Relaxed crystal structures

EuBi3O4Cl4 (Pmm2), relaxed in r2SCAN+rVV10:
{"group": "Pmm2", "cell": {"a": 3.882, "b": 7.794, "c": 7.277}, "sites": [["Eu", "1a", 0, 0, 0], ["Bi", "1b", 0, 0.5, 0.0176], ["Bi", "2h", 0.5, 0.2467, 0.3512], ["O", "1c", 0.5, 0, 0.1848], ["O", "1d", 0.5, 0.5, 0.1807], ["O", "2g", 0, 0.2537, 0.1817], ["Cl", "1a", 0, 0, 0.5454], ["Cl", "1b", 0, 0.5, 0.5403], ["Cl", "2h", 0.5, 0.2338, 0.8342]]}

Ba2EuBiO6 (Fm-3m), relaxed in r2SCAN+rVV10:
{"group": "Fm-3m", "cell": {"a": 8.653}, "sites": [["Ba", "8c", 0.25, 0.25, 0.25], ["Eu", "4a", 0, 0, 0], ["Bi", "4b", 0.5, 0.5, 0.5], ["O", "24e", 0.2591, 0, 0]]}

EuBi2O4Cl (P4/mmm), relaxed in r2SCAN+rVV10:
{"group": "P4/mmm", "cell": {"a": 3.877, "c": 8.922}, "sites": [["Eu", "1a", 0, 0, 0], ["Bi", "2h", 0.5, 0.5, 0.2823], ["O", "4i", 0, 0.5, 0.1596], ["Cl", "1b", 0, 0, 0.5]]}

EuBiGeO6 (P312), relaxed in r2SCAN+rVV10:
{"group": "P312", "cell": {"a": 5.22, "c": 4.981}, "sites": [["Eu", "1a", 0, 0, 0], ["Ge", "1d", "1/3", "2/3", 0.5], ["Bi", "1f", "2/3", "1/3", 0.5], ["O", "6l", 0.3492, -0.0271, 0.2798]]}

Ba2EuBiO6 (P-1), relaxed in r2SCAN+rVV10:
{"group": "P-1", "cell": {"a": 6.064, "b": 6.073, "c": 6.073, "alpha": 60.7, "beta": 60.68, "gamma": 60.87}, "sites": [["Ba", "2i", 0.2495, 0.253, 0.251], ["Eu", "1a", 0, 0, 0], ["Bi", "1h", 0.5, 0.5, 0.5], ["O", "2i", 0.2095, 0.7269, 0.3096], ["O", "2i", 0.2525, 0.6897, 0.7908], ["O", "2i", 0.3187, 0.2012, 0.7372]]}

EuBi(BO3)2 (R-3), relaxed in r2SCAN:
{"group": "R-3", "cell": {"a": 5.08, "c": 17.257}, "sites": [["Bi", "3a", 0, 0, 0], ["Eu", "3b", 0, 0, 0.5], ["B", "6c", 0, 0, 0.251], ["O", "18f", 0.2678, -0.0068, 0.2503]]}

Sr2EuBiO3 (C2), relaxed in r2SCAN+rVV10:
{"group": "C2", "cell": {"a": 10.945, "b": 6.764, "c": 5.743, "beta": 114.32}, "sites": [["Sr", "4c", 0.1934, 0, 0.1669], ["Eu", "2a", 0, 0.4923, 0], ["Bi", "2b", 0, 0.2508, 0.5], ["O", "2a", 0, 0.8107, 0], ["O", "4c", 0.1557, 0.3085, 0.9473]]}

Sr2EuBiO6 (R-3), relaxed in r2SCAN+rVV10:
{"group": "R-3", "cell": {"a": 6.048, "c": 14.369}, "sites": [["Sr", "6c", 0, 0, 0.2592], ["Eu", "3a", 0, 0, 0], ["Bi", "3b", 0, 0, 0.5], ["O", "18f", 0.0221, 0.4226, 0.2506]]}

EuBiO4 (P2/c), relaxed in r2SCAN+rVV10:
{"group": "P2/c", "cell": {"a": 5.326, "b": 5.543, "c": 5.5, "beta": 94.99}, "sites": [["Eu", "2e", 0, 0.7657, 0.25], ["Bi", "2f", 0.5, 0.2912, 0.25], ["O", "4g", 0.2591, 0.4514, 0.4861], ["O", "4g", 0.248, 0.0604, 0.0767]]}

EuBiO4 (C2/c), relaxed in r2SCAN+rVV10:
{"group": "I2/a", "cell": {"a": 5.54, "b": 11.115, "c": 5.273, "beta": 95.35}, "sites": [["Eu", "4e", 0.25, 0.1159, 0], ["Bi", "4e", 0.25, 0.6466, 0], ["O", "8f", 0.0094, 0.7241, 0.2396], ["O", "8f", 0.9238, 0.4703, 0.2501]]}

EuBiO4 (Fddd), relaxed in r2SCAN+rVV10:
{"group": "Fddd", "origin": 2, "cell": {"a": 7.293, "b": 8.098, "c": 10.637}, "sites": [["Eu", "8a", 0.125, 0.125, 0.125], ["Bi", "8b", 0.125, 0.125, 0.625], ["O", "32h", 0.0968, 0.364, 0.0023]]}

YBiO4 (Fddd), no spin, relaxed in r2SCAN+rVV10:
{"group": "Fddd", "origin": 2, "cell": {"a": 7.217, "b": 8.004, "c": 10.571}, "sites": [["Y", "8a", 0.125, 0.125, 0.125], ["Bi", "8b", 0.125, 0.125, 0.625], ["O", "32h", 0.0973, 0.36, 0.0017]]}
